Relaxed structures: R-3c InF3(01-12) on Pca21 Bi2MoO6(120)

4 cells of InF3(01-12) on 1 of Bi2MoO6(120), with [01-1-1] along [001]; the film is strained by −3.9% and −4.8% in the plane and +1.5% along its normal. The learned potential PET-MAD placed the film on the substrate, for up to three pairs of terminations. DFT then relaxed up to 6 Å on each side of the interface, with the rest of the substrate held and the rest of the film rigid, and the same atoms of each slab alone.

The interface (32 Bi, 120 F, 40 In, 16 Mo and 96 O atoms), relaxed in r2SCAN+rVV10:
304
Lattice="5.4732 0 0 0 19.5393 0 0 0 51.84" pbc="T T F"
O 0.156 5.179 6.6
O 3.651 7.038 7.144
Mo 5.077 6.279 7.783
O 0.628 7.691 8.297
O 0.793 13.963 8.458
Bi 0.195 2.268 8.592
O 1.781 5.245 8.772
Bi 2.814 11.96 8.769
O 3.595 3.028 8.861
O 1.47 10.358 8.94
O 1.574 0.433 8.958
O 4.085 10.295 9.026
O 4.472 0.548 9.079
Bi 2.615 8.443 9.059
O 4.462 5.443 9.335
Bi 0.206 18.336 9.318
O 4.035 15.301 9.373
Mo 2.772 4.371 9.849
Mo 5.345 14.275 9.894
O 1.313 3.134 10.389
O 4.475 12.756 10.473
O 1.829 12.81 10.648
Bi 2.801 0.66 10.706
Bi 5.443 10.233 10.721
O 1.533 8.384 11.045
O 1.622 18.218 11.027
O 4.279 8.361 11.109
O 4.364 18.231 11.068
O 0.659 15.278 11.186
O 4.126 3.127 11.345
O 2.785 5.421 11.329
O 0.519 1.037 11.643
Bi 0.1 6.636 11.605
Bi 2.857 16.432 11.637
O 3.263 10.809 11.702
Mo 2.788 12.482 12.162
Mo 0.075 2.747 12.291
O 3.452 14.115 12.671
O 0.578 4.409 12.844
Bi 2.802 8.713 12.847
Bi 0.033 18.65 12.905
O 0.512 9.777 13.245
O 1.467 12.21 13.283
O 3.339 19.484 13.287
O 2.032 2.37 13.352
O 1.545 6.947 13.371
O 1.613 16.672 13.45
O 4.35 16.717 13.384
O 4.282 6.89 13.455
O 4.769 2.103 13.748
Bi 2.755 5.149 13.73
Bi 0.076 14.911 13.748
O 4.203 11.834 13.838
Mo 2.839 1.269 14.49
Mo 0.102 11.001 14.58
O 1.467 0.436 15.232
Bi 0.018 7.121 15.34
O 2.032 10.167 15.322
Bi 2.813 16.898 15.322
O 1.545 5.38 15.615
O 4.35 15.137 15.62
O 4.282 5.323 15.699
O 4.769 9.899 15.718
O 1.613 15.092 15.686
O 4.203 0.06 15.788
O 3.249 2.493 15.825
O 0.602 12.325 15.783
O 3.249 7.827 16.129
O 0.602 17.612 16.055
Bi 0.018 3.487 16.186
Bi 2.813 13.271 16.173
Mo 2.839 9.52 16.768
Mo 0.102 19.221 16.836
Bi 2.755 5.715 17.418
Bi 0.076 15.471 17.431
O 0.512 1.376 17.476
O 3.339 11.13 17.549
O 0.512 6.71 17.78
O 1.467 9.142 17.817
O 3.339 16.417 17.821
O 1.545 3.879 17.905
O 4.35 13.649 17.919
O 2.032 18.842 17.887
O 4.282 3.823 17.989
O 1.613 13.605 17.984
Bi 2.755 2.081 18.265
Bi 0.076 11.844 18.282
O 4.769 18.575 18.282
O 4.203 8.766 18.373
Mo 2.839 17.741 19.025
Mo 0.102 7.933 19.114
O 1.467 16.908 19.766
Bi 0.018 4.054 19.874
O 2.032 7.099 19.856
Bi 2.813 13.831 19.856
O 1.545 2.312 20.149
O 1.634 12.015 20.231
O 4.35 12.069 20.154
O 4.19 16.442 20.242
O 4.293 2.252 20.25
O 4.75 6.92 20.306
O 0.65 9.297 20.266
O 3.291 18.952 20.316
O 3.302 4.731 20.363
Bi 0.039 0.445 20.655
Bi 2.72 10.188 20.757
O 0.685 14.571 20.779
Mo 2.77 6.25 21.218
Mo 0.057 16.215 21.363
O 0.436 17.914 21.86
Bi 2.798 2.513 22.042
O 1.364 5.595 22.02
Bi 0.075 12.37 21.994
O 3.051 7.752 22.363
O 4.307 0.722 22.472
O 1.54 0.773 22.49
O 3.382 13.376 22.526
O 1.606 10.585 22.576
O 4.324 10.603 22.644
O 4.074 5.391 22.729
O 4.604 15.788 22.835
O 1.845 15.976 22.776
Bi 2.717 18.421 22.834
O 0.422 3.321 22.85
Bi 0.127 8.719 23.024
Mo 5.434 4.83 23.747
Mo 2.616 14.581 23.656
O 0.562 6.521 24.244
O 1.242 13.692 24.235
Bi 0.018 0.748 24.321
Bi 2.966 10.637 24.437
O 1.336 18.477 24.506
O 3.249 2.015 24.587
Bi 2.785 7.168 24.593
O 4.203 18.445 24.577
O 1.607 8.949 24.659
O 4.23 8.913 24.701
Bi 5.445 16.78 24.847
O 1.75 4.26 24.945
O 4.503 4.285 25.12
O 3.435 15.172 25.084
Mo 2.767 3.163 25.871
F 4.187 12.082 26.48
O 1.663 2.092 26.765
F 4.378 2.26 26.924
F 3.118 7.181 26.901
F 4.874 16.785 27.023
O 3.147 4.4 27.362
F 0.477 6.803 27.435
F 0.41 9.356 27.426
F 0.508 13.926 27.732
F 3.367 9.776 27.769
F 0.616 18.945 27.918
F 3.334 19.493 27.924
F 3.268 14.522 28.022
F 0.737 4.284 28.213
In 4.468 8.041 28.273
In 2.058 5.872 28.42
In 4.333 12.751 28.367
In 1.693 1.036 28.603
In 4.433 3.485 28.703
In 4.432 17.946 28.664
In 1.555 15.249 28.833
In 1.637 10.058 28.872
F 2.572 17.028 28.906
F 2.493 12.001 28.975
F 2.204 7.93 29.124
F 4.067 6.191 29.156
F 5.455 11.256 29.25
F 5.434 1.784 29.391
F 2.771 2.528 29.502
F 5.435 16.308 29.509
F 5.125 8.728 30.192
F 4.792 13.644 30.323
F 1.883 5.289 30.45
F 1.954 0.135 30.524
F 4.641 18.731 30.555
F 4.65 4.168 30.654
F 2.368 9.81 30.727
F 2.075 14.628 30.688
F 1.474 2.671 31.828
F 4.168 6.577 31.805
F 4.215 11.395 31.84
F 1.433 12.356 31.763
F 4.186 16.285 31.825
F 1.436 17.256 31.754
F 4.222 1.597 31.863
F 1.477 7.562 31.89
In 2.38 0.926 32.416
In 2.377 5.787 32.421
In 5.117 8.261 32.407
In 5.118 13.15 32.375
In 5.123 3.347 32.468
In 2.393 10.719 32.532
In 2.386 15.594 32.5
In 5.126 18.024 32.452
F 0.593 0.175 33.105
F 3.339 4.112 33.115
F 0.593 5.059 33.105
F 3.339 8.997 33.115
F 0.593 9.944 33.105
F 3.339 13.882 33.115
F 0.593 14.829 33.105
F 3.339 18.767 33.115
F 2.657 1.678 34.368
F 5.438 2.602 34.363
F 2.657 6.562 34.368
F 5.438 7.487 34.363
F 2.657 11.447 34.368
F 5.438 12.371 34.363
F 2.657 16.332 34.368
F 5.438 17.256 34.363
F 4.761 0.163 35.614
F 2.036 4.102 35.631
F 4.761 5.047 35.614
F 2.036 8.987 35.631
F 4.761 9.932 35.614
F 2.036 13.872 35.631
F 4.761 14.817 35.614
F 2.036 18.756 35.631
In 2.981 0.918 36.286
In 0.243 3.358 36.286
In 2.981 5.803 36.286
In 0.243 8.243 36.286
In 2.981 10.688 36.286
In 0.243 13.127 36.286
In 2.981 15.573 36.286
In 0.243 18.012 36.286
F 3.925 2.617 36.946
F 3.925 7.502 36.946
F 3.925 12.387 36.946
F 3.925 17.272 36.946
F 1.198 1.67 36.957
F 1.198 6.554 36.957
F 1.198 11.439 36.957
F 1.198 16.324 36.957
F 3.297 0.16 38.204
F 0.515 4.12 38.21
F 3.297 5.044 38.204
F 0.515 9.005 38.21
F 3.297 9.929 38.204
F 0.515 13.89 38.21
F 3.297 14.814 38.204
F 0.515 18.775 38.21
F 5.368 1.66 39.472
F 2.62 2.605 39.455
F 5.368 6.545 39.472
F 2.62 7.49 39.455
F 5.368 11.429 39.472
F 2.62 12.375 39.455
F 5.368 16.314 39.472
F 2.62 17.259 39.455
In 3.575 0.915 40.127
In 0.839 3.361 40.128
In 3.575 5.8 40.127
In 0.839 8.245 40.128
In 3.575 10.685 40.127
In 0.839 13.13 40.128
In 3.575 15.57 40.127
In 0.839 18.015 40.128
F 1.723 0.234 40.71
F 1.723 5.118 40.71
F 1.723 10.003 40.71
F 1.723 14.888 40.71
F 4.525 4.103 40.772
F 4.525 8.988 40.772
F 4.525 13.873 40.772
F 4.525 18.758 40.772
F 3.855 1.677 42.077
F 1.054 2.562 42.057
F 3.855 6.562 42.077
F 1.054 7.446 42.057
F 3.855 11.447 42.077
F 1.054 12.331 42.057
F 3.855 16.332 42.077
F 1.054 17.216 42.057
F 3.006 4.2 42.807
F 3.006 9.085 42.807
F 3.006 13.97 42.807
F 3.006 18.855 42.807
F 0.383 0.137 43.743
F 0.383 5.022 43.743
F 0.383 9.906 43.743
F 0.383 14.791 43.743
In 1.485 3.332 43.939
In 1.485 8.217 43.939
In 1.485 13.102 43.939
In 1.485 17.986 43.939
In 3.938 0.783 43.965
In 3.938 5.668 43.965
In 3.938 10.553 43.965
In 3.938 15.438 43.965
F 5.111 2.475 44.576
F 5.111 7.36 44.576
F 5.111 12.245 44.576
F 5.111 17.13 44.576
F 2.348 1.752 44.827
F 2.348 6.637 44.827
F 2.348 11.522 44.827
F 2.348 16.407 44.827
F 2.931 4.298 45.259
F 2.931 9.183 45.259
F 2.931 14.067 45.259
F 2.931 18.952 45.259

The strained slab of R-3c InF3(01-12) alone (120 F and 40 In atoms), relaxed in r2SCAN+rVV10:
160
Lattice="5.4732 0 0 0 19.5393 0 0 0 32" pbc="T T F"
F 3.373 2.278 7.033
F 2.843 7.253 7.022
F 0.106 11.613 7.027
F 0.633 16.584 7.038
F 0.786 4.338 7.513
F 3.523 14.529 7.514
F 0.485 8.946 7.598
F 3.219 9.92 7.601
F 1.21 19.014 7.595
F 3.942 19.384 7.592
F 3.489 4.904 7.696
F 0.75 13.961 7.698
In 2.367 0.97 8.357
In 4.622 3.365 8.363
In 1.835 5.923 8.356
In 4.163 8.238 8.359
In 1.425 10.626 8.364
In 4.569 12.943 8.357
In 1.885 15.5 8.368
In 5.103 17.895 8.358
F 0.47 1.817 8.556
F 5.38 6.577 8.622
F 2.642 12.286 8.628
F 3.207 17.049 8.555
F 3.137 2.479 9.527
F 2.631 7.474 9.49
F 5.368 11.396 9.495
F 0.4 16.389 9.53
F 2.142 0.08 10.236
F 2.067 5.025 10.229
F 4.877 8.896 10.21
F 2.142 9.968 10.212
F 4.798 13.841 10.23
F 4.885 18.79 10.236
F 4.996 4.146 10.254
F 2.26 14.717 10.258
F 1.443 2.583 11.539
F 4.195 6.477 11.538
F 1.466 12.397 11.537
F 4.176 16.289 11.544
F 4.242 1.562 11.638
F 1.439 7.504 11.639
F 4.17 11.37 11.644
F 1.514 17.314 11.634
In 2.379 0.876 12.172
In 5.117 3.328 12.183
In 2.374 5.763 12.172
In 5.091 8.211 12.187
In 2.352 10.656 12.188
In 5.115 13.104 12.171
In 2.378 15.54 12.184
In 5.121 17.992 12.17
F 0.584 0.142 12.834
F 3.331 4.08 12.845
F 0.584 5.027 12.834
F 3.331 8.964 12.845
F 0.584 9.912 12.834
F 3.331 13.849 12.845
F 0.584 14.797 12.834
F 3.331 18.734 12.845
F 2.648 1.645 14.098
F 5.429 2.569 14.092
F 2.648 6.53 14.098
F 5.429 7.454 14.092
F 2.648 11.415 14.098
F 5.429 12.339 14.092
F 2.648 16.3 14.098
F 5.429 17.224 14.092
F 4.752 0.13 15.343
F 4.752 5.015 15.343
F 4.752 9.9 15.343
F 4.752 14.784 15.343
F 2.028 4.07 15.36
F 2.028 8.954 15.36
F 2.028 13.839 15.36
F 2.028 18.724 15.36
In 2.972 0.886 16.016
In 0.234 3.325 16.015
In 2.972 5.771 16.016
In 0.234 8.21 16.015
In 2.972 10.655 16.016
In 0.234 13.095 16.015
In 2.972 15.54 16.016
In 0.234 17.98 16.015
F 1.19 1.637 16.686
F 3.916 2.585 16.675
F 1.19 6.522 16.686
F 3.916 7.469 16.675
F 1.19 11.407 16.686
F 3.916 12.354 16.675
F 1.19 16.292 16.686
F 3.916 17.239 16.675
F 3.288 0.127 17.933
F 0.507 4.088 17.939
F 3.288 5.012 17.933
F 0.507 8.972 17.939
F 3.288 9.897 17.933
F 0.507 13.857 17.939
F 3.288 14.781 17.933
F 0.507 18.742 17.939
F 5.36 1.627 19.202
F 2.611 2.572 19.184
F 5.36 6.512 19.202
F 2.611 7.457 19.184
F 5.36 11.397 19.202
F 2.611 12.342 19.184
F 5.36 16.282 19.202
F 2.611 17.227 19.184
In 3.566 0.883 19.856
In 0.831 3.328 19.857
In 3.566 5.768 19.856
In 0.831 8.213 19.857
In 3.566 10.653 19.856
In 0.831 13.098 19.857
In 3.566 15.537 19.856
In 0.831 17.983 19.857
F 1.714 0.201 20.439
F 1.714 5.086 20.439
F 1.714 9.971 20.439
F 1.714 14.856 20.439
F 4.516 4.071 20.501
F 4.516 8.956 20.501
F 4.516 13.84 20.501
F 4.516 18.725 20.501
F 3.846 1.645 21.806
F 1.045 2.529 21.786
F 3.846 6.53 21.806
F 1.045 7.414 21.786
F 3.846 11.415 21.806
F 1.045 12.299 21.786
F 3.846 16.299 21.806
F 1.045 17.183 21.786
F 2.997 4.168 22.536
F 2.997 9.053 22.536
F 2.997 13.937 22.536
F 2.997 18.822 22.536
F 0.374 0.104 23.472
F 0.374 4.989 23.472
F 0.374 9.874 23.472
F 0.374 14.759 23.472
In 3.93 0.751 23.694
In 1.476 3.3 23.668
In 3.93 5.636 23.694
In 1.476 8.184 23.668
In 3.93 10.52 23.694
In 1.476 13.069 23.668
In 3.93 15.405 23.694
In 1.476 17.954 23.668
F 5.102 2.442 24.305
F 5.102 7.327 24.305
F 5.102 12.212 24.305
F 5.102 17.097 24.305
F 2.339 1.72 24.556
F 2.339 6.604 24.556
F 2.339 11.489 24.556
F 2.339 16.374 24.556
F 2.922 4.265 24.988
F 2.922 9.15 24.988
F 2.922 14.035 24.988
F 2.922 18.92 24.988

The interface (32 Bi, 120 F, 40 In, 16 Mo and 96 O atoms), relaxed in r2SCAN+rVV10:
304
Lattice="5.4732 0 0 0 19.5393 0 0 0 53.76" pbc="T T F"
O 0.053 4.756 7.363
O 3.949 7.05 7.556
Bi 0.393 9.632 8.027
Mo 5.235 6.16 8.296
O 0.997 7.616 8.274
O 0.563 13.895 9.235
Bi 0.252 2.236 9.251
O 1.814 5.393 9.447
O 1.804 10.002 9.441
O 3.712 3.267 9.506
O 4.542 9.585 9.611
O 1.604 0.465 9.679
O 4.474 0.601 9.764
O 4.536 5.757 9.92
Bi 2.831 8.184 10.016
Bi 0.222 18.354 10.028
O 3.888 15.178 10.328
Mo 2.758 4.421 10.53
Mo 5.296 14.213 10.733
O 1.367 3.258 11.026
Bi 2.857 0.572 11.476
O 1.827 13.014 11.47
Bi 5.406 10.252 11.584
O 4.615 12.747 11.593
O 1.609 18.23 11.728
O 4.365 18.286 11.744
O 1.493 8.42 11.815
O 4.227 8.393 11.933
O 0.664 15.398 11.894
O 4.144 3.149 12.047
O 2.952 5.499 11.971
O 0.559 1.127 12.308
Bi 2.798 16.29 12.325
Bi 0.072 6.602 12.408
O 3.229 10.775 12.364
Mo 2.772 12.544 12.82
Mo 0.07 2.737 13.021
O 0.607 4.431 13.533
O 3.346 14.204 13.47
Bi 2.738 8.821 13.634
Bi 0.043 18.538 13.622
O 0.512 9.777 13.97
O 1.467 12.21 14.007
O 3.339 19.484 14.012
O 2.032 2.37 14.077
O 1.545 6.947 14.096
O 4.35 16.717 14.109
O 4.282 6.89 14.179
O 1.613 16.672 14.175
O 4.769 2.103 14.473
Bi 2.755 5.149 14.455
Bi 0.076 14.911 14.473
O 4.203 11.834 14.563
Mo 2.839 1.269 15.215
Mo 0.102 11.001 15.304
O 1.467 0.436 15.956
O 2.032 10.167 16.047
Bi 2.813 16.898 16.047
Bi 0.018 7.121 16.064
O 1.545 5.38 16.34
O 4.35 15.137 16.345
O 4.282 5.323 16.424
O 4.769 9.899 16.442
O 1.613 15.092 16.41
O 4.203 0.06 16.512
O 3.249 2.493 16.549
O 0.602 12.325 16.508
O 0.602 17.612 16.78
Bi 0.018 3.487 16.911
O 3.249 7.827 16.853
Bi 2.813 13.271 16.898
Mo 2.839 9.52 17.493
Mo 0.102 19.221 17.561
Bi 2.755 5.715 18.143
O 0.512 1.376 18.2
Bi 0.076 15.471 18.156
O 3.339 11.13 18.274
O 0.512 6.71 18.504
O 1.467 9.142 18.541
O 3.339 16.417 18.546
O 1.545 3.879 18.63
O 4.35 13.649 18.643
O 2.032 18.842 18.611
O 4.282 3.823 18.714
O 1.613 13.605 18.709
Bi 2.755 2.081 18.989
Bi 0.076 11.844 19.007
O 4.769 18.575 19.007
O 4.203 8.766 19.097
Mo 2.839 17.741 19.749
Mo 0.102 7.933 19.839
O 1.467 16.908 20.491
Bi 0.018 4.054 20.599
O 2.032 7.099 20.581
Bi 2.813 13.831 20.581
O 1.545 2.312 20.874
O 4.273 2.277 20.922
O 1.641 12.027 20.942
O 4.35 12.069 20.879
O 4.739 6.894 21.009
O 0.643 9.276 21.012
O 4.235 16.565 21.011
O 3.251 19.005 21.051
Bi 0.025 0.387 21.366
O 3.291 4.75 21.37
Bi 2.731 10.226 21.474
O 0.62 14.545 21.526
Mo 2.765 6.394 22.025
Mo 0.054 16.21 22.198
Bi 2.812 2.588 22.639
Bi 0.044 12.492 22.732
O 0.487 17.972 22.65
O 1.326 5.916 22.917
O 1.562 0.798 23.109
O 3.195 7.862 23.054
O 4.327 0.811 23.163
O 0.532 3.555 23.174
O 1.604 10.548 23.308
O 3.409 13.335 23.281
O 4.326 10.599 23.382
O 1.898 15.998 23.397
Bi 2.719 18.406 23.413
O 4.577 15.723 23.541
O 4.07 5.508 23.741
Bi 0.094 8.813 23.747
Mo 0.062 4.814 24.406
Mo 2.572 14.597 24.368
O 1.17 13.649 24.812
Bi 0.128 0.901 24.919
Bi 2.923 10.718 25.132
O 4.376 18.708 25.284
O 1.604 18.813 25.288
O 0.684 6.213 25.367
O 1.992 3.861 25.506
O 1.567 8.993 25.452
O 4.224 9.009 25.494
O 4.766 3.653 25.581
Bi 2.807 7.302 25.672
O 3.286 15.082 25.84
O 3.297 1.563 26.33
Mo 3.147 3.468 26.735
Bi 3.038 19.003 26.801
O 3.518 5.147 27.374
F 3.769 11.893 27.489
F 2.284 7.672 27.892
F 4.867 2.696 28.087
F 4.996 17.333 28.215
O 2.205 2.995 28.257
F 4.771 9.533 28.681
F 2.085 15.205 28.67
F 1.928 10.345 28.812
F 4.862 14.507 28.818
F 4.44 0.157 28.918
F 1.737 0.578 28.945
F 1.377 5.497 29.031
In 3.309 6.133 29.357
In 3.747 11.18 29.368
F 5.099 7.115 29.504
In 0.971 8.65 29.474
In 3.77 16.116 29.477
F 2.434 17.68 29.601
In 3.431 1.862 29.677
In 0.68 3.676 29.657
F 4.166 4.287 29.749
In 1.065 13.798 29.74
In 0.556 18.593 29.667
F 0.116 12.016 29.925
F 2.86 12.959 30.065
F 2.632 7.904 30.344
F 5.271 2.051 30.582
F 5.271 16.917 30.642
F 2.233 2.997 30.869
F 3.064 15.436 31.343
F 0.498 9.445 31.37
F 3.358 10.621 31.36
F 3.251 0.659 31.451
F 0.512 4.743 31.517
F 3.218 5.727 31.452
F 0.425 14.499 31.525
F 0.651 19.327 31.548
F 1.18 12.039 32.639
F 1.119 7.101 32.724
F 3.885 12.981 32.745
F 3.88 17.85 32.729
F 3.864 3.23 32.797
F 3.839 8.149 32.795
F 1.137 16.873 32.81
F 1.048 2.118 32.943
In 2.949 11.237 33.344
In 2.939 1.498 33.352
In 0.217 3.936 33.382
In 2.94 6.367 33.368
In 0.204 8.799 33.37
In 0.207 13.684 33.436
In 2.949 16.155 33.377
In 0.201 18.606 33.427
F 1.997 4.678 34.039
F 1.997 9.563 34.039
F 1.997 14.448 34.039
F 1.997 19.333 34.039
F 4.723 0.741 34.05
F 4.723 5.626 34.05
F 4.723 10.51 34.05
F 4.723 15.395 34.05
F 2.625 2.251 35.297
F 5.406 3.175 35.303
F 2.625 7.136 35.297
F 5.406 8.06 35.303
F 2.625 12.021 35.297
F 5.406 12.945 35.303
F 2.625 16.905 35.297
F 5.406 17.83 35.303
F 3.302 4.69 36.548
F 3.302 9.575 36.548
F 3.302 14.46 36.548
F 3.302 19.345 36.548
F 0.553 0.751 36.566
F 0.553 5.636 36.566
F 0.553 10.52 36.566
F 0.553 15.405 36.566
In 2.347 1.495 37.22
In 5.082 3.935 37.221
In 2.347 6.38 37.22
In 5.082 8.819 37.221
In 2.347 11.265 37.22
In 5.082 13.704 37.221
In 2.347 16.149 37.22
In 5.082 18.589 37.221
F 4.138 2.236 37.881
F 1.391 3.183 37.892
F 4.138 7.12 37.881
F 1.391 8.068 37.892
F 4.138 12.005 37.881
F 1.391 12.953 37.892
F 4.138 16.89 37.881
F 1.391 17.838 37.892
F 2.074 0.733 39.145
F 4.766 4.693 39.139
F 2.074 5.617 39.145
F 4.766 9.578 39.139
F 2.074 10.502 39.145
F 4.766 14.463 39.139
F 2.074 15.387 39.145
F 4.766 19.348 39.139
F 5.443 2.248 40.39
F 2.695 3.193 40.407
F 5.443 7.133 40.39
F 2.695 8.078 40.407
F 5.443 12.018 40.39
F 2.695 12.963 40.407
F 5.443 16.902 40.39
F 2.695 17.848 40.407
In 1.75 1.492 41.063
In 4.488 3.937 41.062
In 1.75 6.377 41.063
In 4.488 8.822 41.062
In 1.75 11.262 41.063
In 4.488 13.707 41.062
In 1.75 16.147 41.063
In 4.488 18.592 41.062
F 0.867 4.619 41.645
F 0.867 9.504 41.645
F 0.867 14.389 41.645
F 0.867 19.274 41.645
F 3.538 0.75 41.706
F 3.538 5.634 41.706
F 3.538 10.519 41.706
F 3.538 15.404 41.706
F 1.536 2.291 42.992
F 4.208 3.175 43.012
F 1.536 7.176 42.992
F 4.208 8.06 43.012
F 1.536 12.061 42.992
F 4.208 12.945 43.012
F 1.536 16.946 42.992
F 4.208 17.83 43.012
F 5.057 0.653 43.742
F 5.057 5.537 43.742
F 5.057 10.422 43.742
F 5.057 15.307 43.742
F 2.207 4.716 44.677
F 2.207 9.601 44.677
F 2.207 14.486 44.677
F 2.207 19.37 44.677
In 1.105 1.521 44.873
In 4.125 4.07 44.9
In 1.105 6.405 44.873
In 4.125 8.954 44.9
In 1.105 11.29 44.873
In 4.125 13.839 44.9
In 1.105 16.175 44.873
In 4.125 18.724 44.9
F 2.952 2.378 45.511
F 2.952 7.263 45.511
F 2.952 12.147 45.511
F 2.952 17.032 45.511
F 0.242 3.101 45.761
F 0.242 7.986 45.761
F 0.242 12.87 45.761
F 0.242 17.755 45.761
F 5.132 0.555 46.194
F 5.132 5.44 46.194
F 5.132 10.325 46.194
F 5.132 15.209 46.194
